Relaxed structures: P2/c MgWO4(010) on Ibam Ba2ZnAs2(010)

2 cells of MgWO4(010) on 1 of Ba2ZnAs2(010), with [101] along [001]; the film is strained by +2.6% and −4.1% in the plane and +0.9% along its normal. The learned potential PET-MAD placed the film on the substrate, for up to three pairs of terminations. DFT then relaxed up to 6 Å on each side of the interface, with the rest of the substrate held and the rest of the film rigid, and the same atoms of each slab alone.

The interface (16 As, 16 Ba, 16 Mg, 64 O, 16 W and 8 Zn atoms), relaxed in r2SCAN+rVV10:
136
Lattice="6.543 0 0 0 6.8807 0 0 0 61.44" pbc="T T F"
Ba 3.272 1.462 6.867
Ba 6.541 5.43 6.865
As 0 2.061 7.316
As 3.267 4.833 7.316
Zn 1.639 3.448 8.762
Zn 4.907 3.45 8.763
As 3.272 2.05 10.147
As 0 4.838 10.149
Ba 0 1.338 10.604
Ba 3.27 5.554 10.606
Ba 3.272 2.097 13.551
Ba 0 4.784 13.551
As 0 1.385 13.974
As 3.272 5.495 13.974
Zn 1.636 0 15.419
Zn 4.907 0 15.419
As 3.272 1.385 16.865
As 0 5.495 16.865
Ba 0 2.097 17.288
Ba 3.272 4.784 17.288
Ba 3.272 1.343 20.269
Ba 0 5.537 20.269
As 0 2.055 20.692
As 3.272 4.826 20.692
Zn 1.636 3.44 22.138
Zn 4.907 3.44 22.138
As 3.272 2.055 23.583
As 0 4.826 23.583
Ba 0 1.343 24.006
Ba 3.272 5.537 24.006
Ba 3.349 2.09 27.001
Ba 0.081 4.789 27.001
As 0.095 1.364 27.395
As 3.361 5.514 27.395
Zn 5.004 0.006 28.849
Zn 1.733 6.872 28.868
As 3.379 1.382 30.311
As 0.097 5.497 30.312
Ba 0.098 2.053 30.67
Ba 3.387 4.826 30.67
O 1.428 1.559 33.057
O 5.303 2.03 33.076
O 4.752 4.85 33.075
O 2.085 5.325 33.059
Mg 3.38 1.621 33.338
Mg 0.132 5.261 33.337
W 0.098 1.772 34.226
W 3.417 5.113 34.225
O 3.691 0.077 34.628
O 6.371 6.805 34.628
O 3.112 3.296 34.652
O 0.406 3.587 34.652
O 1.432 1.638 35.868
O 5.336 1.819 35.875
O 4.729 5.062 35.874
O 2.09 5.243 35.869
W 1.763 3.439 36.319
W 5.034 6.88 36.301
Mg 1.763 0 37.083
Mg 5.034 3.441 37.104
O 3.692 0.353 37.423
O 3.104 3.08 37.44
O 0.421 3.8 37.441
O 6.376 6.527 37.422
O 1.46 1.371 38.787
O 5.338 2.07 38.785
O 4.731 4.811 38.787
O 2.066 5.511 38.785
Mg 3.399 1.718 39.126
Mg 0.128 5.159 39.126
W 0.126 1.719 39.923
W 3.397 5.159 39.923
O 3.715 0.098 40.367
O 3.078 3.341 40.363
O 0.443 3.538 40.367
O 6.35 6.781 40.363
O 1.442 1.621 41.578
O 5.353 1.818 41.574
O 4.713 5.061 41.578
O 2.082 5.258 41.574
W 1.762 3.439 42.018
W 5.033 6.879 42.018
Mg 5.034 3.439 42.816
Mg 1.763 6.88 42.816
O 3.702 0.349 43.156
O 3.095 3.091 43.154
O 0.43 3.79 43.156
O 6.367 6.532 43.154
O 1.46 1.371 44.49
O 5.338 2.07 44.487
O 4.731 4.811 44.49
O 2.066 5.511 44.487
Mg 3.399 1.718 44.828
Mg 0.128 5.159 44.828
W 0.126 1.719 45.625
W 3.397 5.159 45.625
O 3.715 0.098 46.07
O 3.078 3.341 46.065
O 0.443 3.538 46.07
O 6.35 6.781 46.065
O 1.442 1.621 47.28
O 5.353 1.818 47.276
O 4.713 5.061 47.28
O 2.082 5.258 47.276
W 1.762 3.439 47.721
W 5.033 6.879 47.721
Mg 5.034 3.439 48.518
Mg 1.763 6.88 48.518
O 3.702 0.349 48.858
O 3.095 3.091 48.856
O 0.43 3.79 48.858
O 6.367 6.532 48.856
O 1.474 1.373 50.185
O 5.324 2.068 50.184
O 4.746 4.813 50.185
O 2.052 5.509 50.184
Mg 3.399 1.72 50.56
Mg 0.128 5.16 50.56
W 0.127 1.72 51.299
W 3.398 5.16 51.299
O 3.671 0.08 51.794
O 3.12 3.362 51.791
O 0.4 3.52 51.794
O 6.391 6.803 51.791
O 1.492 1.658 52.957
O 5.297 1.785 52.953
O 4.763 5.098 52.957
O 2.026 5.225 52.953
W 5.029 0.002 53.506
W 1.757 3.442 53.506
Mg 1.758 0 53.917
Mg 5.029 3.44 53.917
O 3.627 0.182 54.577
O 3.16 3.263 54.575
O 0.356 3.623 54.577
O 6.432 6.704 54.575

The strained slab of P2/c MgWO4(010) alone (16 Mg, 64 O and 16 W atoms), relaxed in r2SCAN+rVV10:
96
Lattice="6.543 0 0 0 6.8807 0 0 0 34.56" pbc="T T F"
O 1.536 1.532 6.52
O 5.286 1.909 6.519
O 4.808 4.973 6.52
O 2.014 5.349 6.519
Mg 3.411 1.72 7.159
Mg 0.139 5.16 7.159
W 0.139 1.72 7.594
W 3.41 5.16 7.594
O 3.678 0.069 8.138
O 3.142 3.372 8.138
O 0.407 3.509 8.138
O 6.414 6.812 8.138
O 1.488 1.639 9.303
O 5.332 1.801 9.302
O 4.76 5.079 9.303
O 2.06 5.242 9.302
W 5.046 0 9.791
W 1.774 3.44 9.791
Mg 1.774 0 10.534
Mg 5.046 3.44 10.534
O 3.7 0.35 10.906
O 3.121 3.089 10.906
O 0.428 3.79 10.906
O 6.392 6.53 10.906
O 1.472 1.37 12.245
O 5.349 2.07 12.242
O 4.743 4.811 12.245
O 2.078 5.51 12.242
Mg 3.41 1.718 12.584
Mg 0.139 5.158 12.584
W 0.137 1.718 13.381
W 3.409 5.159 13.381
O 3.726 0.097 13.825
O 3.09 3.34 13.821
O 0.455 3.537 13.825
O 6.361 6.78 13.821
O 1.453 1.62 15.036
O 5.365 1.817 15.032
O 4.725 5.061 15.036
O 2.093 5.257 15.032
W 1.773 3.438 15.476
W 5.045 6.878 15.476
Mg 5.046 3.439 16.274
Mg 1.774 6.879 16.274
O 3.713 0.349 16.614
O 3.107 3.091 16.612
O 0.442 3.789 16.614
O 6.378 6.531 16.612
O 1.472 1.37 17.947
O 5.349 2.07 17.945
O 4.743 4.811 17.947
O 2.078 5.51 17.945
Mg 3.41 1.718 18.286
Mg 0.139 5.158 18.286
W 0.137 1.718 19.083
W 3.409 5.159 19.083
O 3.726 0.097 19.528
O 3.09 3.34 19.523
O 0.455 3.537 19.528
O 6.361 6.78 19.523
O 1.453 1.62 20.738
O 5.365 1.817 20.734
O 4.725 5.061 20.738
O 2.093 5.257 20.734
W 1.773 3.438 21.179
W 5.045 6.878 21.179
Mg 5.046 3.439 21.976
Mg 1.774 6.879 21.976
O 3.713 0.349 22.316
O 3.107 3.091 22.314
O 0.442 3.789 22.316
O 6.378 6.531 22.314
O 1.486 1.372 23.643
O 5.335 2.068 23.642
O 4.758 4.813 23.643
O 2.063 5.508 23.642
Mg 3.411 1.719 24.018
Mg 0.139 5.159 24.018
W 0.138 1.719 24.757
W 3.41 5.16 24.757
O 3.131 3.362 25.249
O 6.403 6.802 25.249
O 3.683 0.079 25.252
O 0.411 3.52 25.252
O 1.504 1.657 26.415
O 5.309 1.784 26.411
O 4.775 5.098 26.415
O 2.037 5.224 26.411
W 5.04 0.001 26.964
W 1.769 3.442 26.964
Mg 5.04 3.44 27.375
Mg 1.769 6.88 27.375
O 3.639 0.182 28.035
O 3.172 3.263 28.033
O 0.367 3.622 28.035
O 6.443 6.703 28.033
